Relaxed structures: Fm-3m YH2(111) on I4122 CdAs2(100)

7 cells of YH2(111) on 2 of CdAs2(100), with [2-31] along [01-1]; the film is strained by −3.2% and −4.9% in the plane and +1.6% along its normal. The learned potential PET-MAD placed the film on the substrate, for up to three pairs of terminations. DFT then relaxed up to 6 Å on each side of the interface, with the rest of the substrate held and the rest of the film rigid, and the same atoms of each slab alone.

The interface (48 As, 24 Cd, 56 H and 28 Y atoms), relaxed in r2SCAN+rVV10:
156
Lattice="4.7008 7.9968 0 -4.7008 7.9968 0 0 0 50.4" pbc="T T F"
Cd 0.081 0.507 7.626
Cd 0.081 8.504 7.626
As -2.71 10.205 7.715
As 1.991 10.205 7.715
As 0.592 3.607 9.153
As 0.592 11.603 9.153
As -1.85 8.545 9.326
As 2.851 8.545 9.326
As -0.537 2.097 10.723
As -0.538 10.094 10.723
Cd 2.3 4.062 11.141
Cd 2.3 12.059 11.141
Cd -3.612 8.087 11.404
Cd 1.089 8.087 11.404
As -0.594 5.995 11.765
As -0.594 13.991 11.765
As 0.588 4.482 13.263
As -1.763 7.513 13.263
As 2.938 7.513 13.263
As 0.588 12.479 13.263
As -2.938 5.998 14.778
As 1.763 5.998 14.778
Cd 0 0 15.262
Cd -1.175 3.998 15.262
Cd 0 7.997 15.262
Cd -1.175 11.995 15.262
As -2.938 9.996 15.746
As 1.763 9.996 15.746
As 0.588 3.514 17.262
As -1.763 8.481 17.262
As 2.938 8.481 17.262
As 0.588 11.511 17.262
As -0.588 1.999 18.777
As -0.588 9.996 18.777
Cd -2.35 3.998 19.261
Cd 2.35 3.998 19.261
Cd -3.526 7.997 19.261
Cd 1.175 7.997 19.261
As -0.588 5.998 19.745
As -0.588 13.994 19.745
As 0.588 4.482 21.26
As -1.763 7.513 21.26
As 2.938 7.513 21.26
As 0.588 12.479 21.26
As -2.938 5.998 22.775
As 1.763 5.998 22.775
Cd 0 0 23.259
Cd -1.175 3.998 23.259
Cd 0 7.997 23.259
Cd -1.175 11.995 23.259
As -2.938 9.996 23.743
As 1.763 9.996 23.743
As 0.588 3.514 25.258
As -1.763 8.481 25.258
As 2.938 8.481 25.258
As 0.588 11.511 25.258
As -0.567 1.994 26.783
As -0.606 10.015 26.772
Cd -2.334 4.018 27.215
Cd 2.343 4.164 27.165
Cd 1.2 7.978 27.227
Cd -3.386 8.096 27.436
As -0.586 6.029 27.67
As -0.491 14.096 27.659
As 0.528 12.417 29.126
As 0.502 4.452 29.205
As 2.991 7.659 29.23
As -1.647 7.42 29.434
Cd 0.885 9.567 29.956
Cd -1.935 10.922 30.02
As 1.892 5.955 30.469
As -2.764 5.667 30.668
H -3.009 8.85 31.936
H 3.163 10.109 31.888
H -0.226 11.283 32.118
H 3.843 6.689 32.166
H 0.367 7.829 32.229
H 1.078 4.368 32.312
Y -0.307 5.897 32.516
Y 2.389 8.175 32.551
Y -0.982 9.355 32.592
Y 0.451 2.451 32.691
Y 1.774 11.598 32.73
Y -1.599 12.771 32.71
Y -3.654 7.063 32.931
H -0.885 3.946 33.431
H -0.344 0.598 33.514
H 1.675 6.311 33.515
H -1.562 7.474 33.462
H 1.063 9.701 33.476
H -2.273 10.841 33.528
H 0.342 13.09 33.558
H -2.272 5.484 33.707
H -0.249 5.931 34.829
H 2.384 8.195 34.844
H 0.406 2.507 34.876
H -0.914 9.332 34.862
H 1.733 11.606 34.915
H -1.637 12.753 34.943
H -3.64 7.047 35.057
Y -0.304 0.591 35.748
Y -0.934 4.009 35.732
Y 1.737 6.289 35.739
Y 1.078 9.723 35.733
Y -2.303 10.816 35.745
Y -1.61 7.445 35.768
Y 0.361 13.126 35.791
H 1.054 4.362 36.522
H -2.307 5.512 36.534
H 0.391 7.807 36.517
H 3.061 10.109 36.54
H -0.296 11.205 36.54
H 3.727 6.661 36.551
H -2.986 8.919 36.559
H -0.299 0.57 37.964
H -0.971 3.997 37.964
H 1.716 6.282 37.964
H -1.642 7.424 37.964
H 1.044 9.709 37.964
H -2.314 10.851 37.964
H 0.372 13.136 37.964
Y 1.032 4.369 38.77
Y -2.325 5.511 38.77
Y 3.719 6.654 38.77
Y 0.361 7.796 38.77
Y -2.997 8.939 38.77
Y 3.047 10.081 38.77
Y -0.311 11.223 38.77
H 0.349 2.46 39.604
H -0.322 5.888 39.604
H -3.68 7.03 39.604
H 2.364 8.172 39.604
H -0.994 9.315 39.604
H 1.692 11.6 39.604
H -1.665 12.742 39.604
H 1.022 4.369 41.039
H -2.335 5.512 41.039
H 3.709 6.654 41.039
H 0.351 7.797 41.039
H -3.007 8.939 41.039
H 3.037 10.082 41.039
H -0.321 11.224 41.039
Y 0.336 2.457 41.793
Y -0.336 5.884 41.793
Y -3.694 7.027 41.793
Y 2.35 8.169 41.793
Y -1.008 9.312 41.793
Y 1.679 11.596 41.793
Y -1.679 12.739 41.793
H -1.021 3.978 42.782
H 1.666 6.263 42.782
H -1.692 7.405 42.782
H 4.352 8.548 42.782
H 0.994 9.69 42.782
H -2.364 10.833 42.782
H 0.323 13.117 42.782

The strained slab of Fm-3m YH2(111) alone (56 H and 28 Y atoms), relaxed in r2SCAN+rVV10:
84
Lattice="4.7008 7.9968 0 -4.7008 7.9968 0 0 0 25.6" pbc="T T F"
H 1.105 4.401 7.315
H -2.252 5.544 7.315
H 3.792 6.686 7.315
H 0.434 7.829 7.315
H -2.924 8.971 7.315
H 3.12 10.113 7.315
H -0.238 11.256 7.315
Y 0.424 2.491 8.32
Y -0.247 5.919 8.32
Y -3.605 7.061 8.32
Y 2.439 8.203 8.32
Y -0.919 9.346 8.32
Y 1.767 11.631 8.32
Y -1.59 12.773 8.32
H -0.261 0.58 9.027
H -0.932 4.007 9.027
H 1.754 6.292 9.027
H -1.604 7.434 9.027
H 1.083 9.719 9.027
H -2.275 10.862 9.027
H 0.411 13.146 9.027
H 0.423 2.484 10.474
H -0.248 5.911 10.474
H -3.606 7.054 10.474
H 2.438 8.196 10.474
H -0.92 9.339 10.474
H 1.766 11.623 10.474
H -1.591 12.766 10.474
Y -0.259 0.571 11.295
Y -0.93 3.998 11.295
Y 1.756 6.283 11.295
Y -1.602 7.425 11.295
Y 1.084 9.71 11.295
Y -2.273 10.852 11.295
Y 0.413 13.137 11.295
H 1.072 4.368 12.106
H -2.286 5.51 12.106
H 3.758 6.653 12.106
H 0.401 7.795 12.106
H -2.957 8.937 12.106
H 3.087 10.08 12.106
H -0.271 11.222 12.106
H -0.269 0.571 13.517
H -0.941 3.998 13.517
H 1.745 6.283 13.517
H -1.612 7.425 13.517
H 1.074 9.71 13.517
H -2.284 10.852 13.517
H 0.402 13.137 13.517
Y 1.062 4.37 14.322
Y -2.295 5.513 14.322
Y 3.749 6.655 14.322
Y 0.391 7.798 14.322
Y -2.967 8.94 14.322
Y 3.077 10.082 14.322
Y -0.281 11.225 14.322
H 0.379 2.462 15.156
H -0.292 5.889 15.156
H -3.65 7.031 15.156
H 2.394 8.174 15.156
H -0.964 9.316 15.156
H 1.722 11.601 15.156
H -1.635 12.743 15.156
H 1.052 4.371 16.592
H -2.305 5.513 16.592
H 3.739 6.656 16.592
H 0.381 7.798 16.592
H -2.977 8.941 16.592
H 3.067 10.083 16.592
H -0.291 11.225 16.592
Y 0.365 2.458 17.345
Y -0.306 5.886 17.345
Y -3.664 7.028 17.345
Y 2.38 8.171 17.345
Y -0.978 9.313 17.345
Y 1.709 11.598 17.345
Y -1.649 12.74 17.345
H -0.319 0.552 18.334
H -0.991 3.98 18.334
H 1.696 6.264 18.334
H -1.662 7.407 18.334
H 1.024 9.692 18.334
H -2.334 10.834 18.334
H 0.352 13.119 18.334
